Relaxed structures: I41md NbP(103) on Fm-3m Cu(111)

2 cells of NbP(103) on 9 of Cu(111), with [010] along [2-31]; the film is strained by +1.0% and −2.8% in the plane and +0.7% along its normal. The learned potential PET-MAD placed the film on the substrate, for up to three pairs of terminations. DFT then relaxed up to 6 Å on each side of the interface, with the rest of the substrate held and the rest of the film rigid, and the same atoms of each slab alone.

The interface (54 Cu, 20 Nb and 20 P atoms), relaxed in r2SCAN+rVV10:
94
Lattice="-1.262 6.5574 0 -7.5718 0 0 0 0 35.84" pbc="T T F"
Cu -6.309 0.724 6.541
Cu -3.785 0.724 6.541
Cu -1.261 0.724 6.541
Cu -7.571 2.909 6.541
Cu -5.047 2.909 6.541
Cu -2.523 2.909 6.541
Cu -6.309 5.095 6.541
Cu -3.785 5.095 6.541
Cu -1.261 5.095 6.541
Cu -7.572 1.452 8.568
Cu -5.048 1.452 8.568
Cu -2.524 1.452 8.568
Cu -6.31 3.638 8.568
Cu -3.786 3.638 8.568
Cu -1.262 3.638 8.568
Cu -7.572 5.824 8.568
Cu -5.048 5.824 8.568
Cu -2.524 5.824 8.568
Cu -7.567 0.002 10.601
Cu -5.043 0.002 10.601
Cu -2.519 0.002 10.601
Cu -6.305 2.188 10.601
Cu -3.781 2.188 10.601
Cu -1.257 2.188 10.601
Cu -7.567 4.374 10.601
Cu -5.043 4.374 10.601
Cu -2.519 4.374 10.601
Cu -1.265 0.734 12.635
Cu -7.573 2.919 12.634
Cu -2.534 2.926 12.643
Cu -1.26 5.127 12.63
Cu -6.293 0.738 12.652
Cu -3.792 0.717 12.662
Cu -5.031 2.893 12.669
Cu -6.306 5.088 12.652
Cu -3.804 5.088 12.66
Cu -1.265 3.689 14.634
Cu -7.547 1.442 14.66
Cu -2.537 1.473 14.664
Cu -6.279 3.598 14.684
Cu -7.551 5.845 14.684
Cu -5.084 5.801 14.742
Cu -2.551 5.826 14.67
Cu -5.018 1.413 14.811
Cu -3.795 3.622 14.772
Cu -1.188 2.235 16.578
Cu -7.496 4.4 16.626
Cu -2.599 0.068 16.669
Cu -1.27 6.513 16.699
Cu -6.341 2.182 16.791
Cu -5.05 4.382 16.837
Cu -2.534 4.354 16.79
Cu -3.799 2.209 16.934
Cu -5.105 0.06 17.153
P -2.748 5.933 18.5
P -2.108 2.637 18.55
P -5.307 1.972 18.868
P -5.929 5.185 18.892
Nb -7.701 1.338 19.094
Nb -8.354 4.642 19.082
Nb -3.293 0.659 19.599
Nb -3.893 3.951 19.595
P -7.664 3.076 20.909
P -8.292 6.348 20.92
Nb -5.62 1.803 21.466
P -3.205 2.4 21.483
Nb -6.243 5.081 21.476
P -3.832 5.686 21.487
Nb -1.146 1.134 22.152
Nb -1.778 4.412 22.152
P -4.938 0.254 23.36
P -5.567 3.531 23.362
Nb -3.518 2.265 24.011
P -1.084 2.855 24.02
Nb -4.149 5.543 24.011
P -1.715 6.134 24.02
Nb -6.605 1.594 24.662
Nb -7.236 4.873 24.662
P -2.858 0.699 25.894
P -3.489 3.978 25.894
P -5.887 0.047 26.512
Nb -1.411 2.721 26.532
P -6.518 3.326 26.512
Nb -2.042 6 26.532
Nb -4.467 2.066 27.294
Nb -5.098 5.345 27.294
P -0.669 1.168 28.427
P -1.3 4.446 28.427
Nb -6.893 3.156 28.879
Nb -7.524 6.435 28.879
P -3.987 0.494 29.387
Nb -2.472 2.498 29.352
P -4.618 3.772 29.387
Nb -3.103 5.777 29.352

The strained slab of I41md NbP(103) alone (20 Nb and 20 P atoms), relaxed in r2SCAN+rVV10:
40
Lattice="-1.262 6.5574 0 -7.5718 0 0 0 0 24" pbc="T T F"
P -2.057 2.68 6.458
P -2.688 5.959 6.457
P -5.328 2.015 7.068
P -5.959 5.293 7.068
Nb -7.715 1.371 7.239
Nb -8.346 4.65 7.239
Nb -3.249 0.722 7.684
Nb -3.88 4.001 7.684
P -7.646 3.11 9.041
P -8.277 6.388 9.041
Nb -5.588 1.85 9.611
P -3.182 2.452 9.576
Nb -6.219 5.129 9.611
P -3.812 5.73 9.576
Nb -1.126 1.178 10.253
Nb -1.757 4.457 10.253
P -4.897 0.299 11.488
P -5.528 3.577 11.488
Nb -3.487 2.311 12.12
P -1.053 2.901 12.129
Nb -4.118 5.59 12.12
P -1.684 6.18 12.129
Nb -6.574 1.64 12.771
Nb -7.205 4.919 12.771
P -2.827 0.745 14.004
P -3.458 4.024 14.004
P -5.856 0.093 14.621
Nb -1.38 2.767 14.642
P -6.487 3.372 14.621
Nb -2.011 6.046 14.642
Nb -4.436 2.112 15.403
Nb -5.067 5.391 15.403
P -0.638 1.214 16.536
P -1.269 4.492 16.536
Nb -6.862 3.202 16.988
Nb -7.493 6.481 16.988
P -3.956 0.54 17.496
Nb -2.441 2.545 17.462
P -4.587 3.819 17.496
Nb -3.072 5.823 17.462
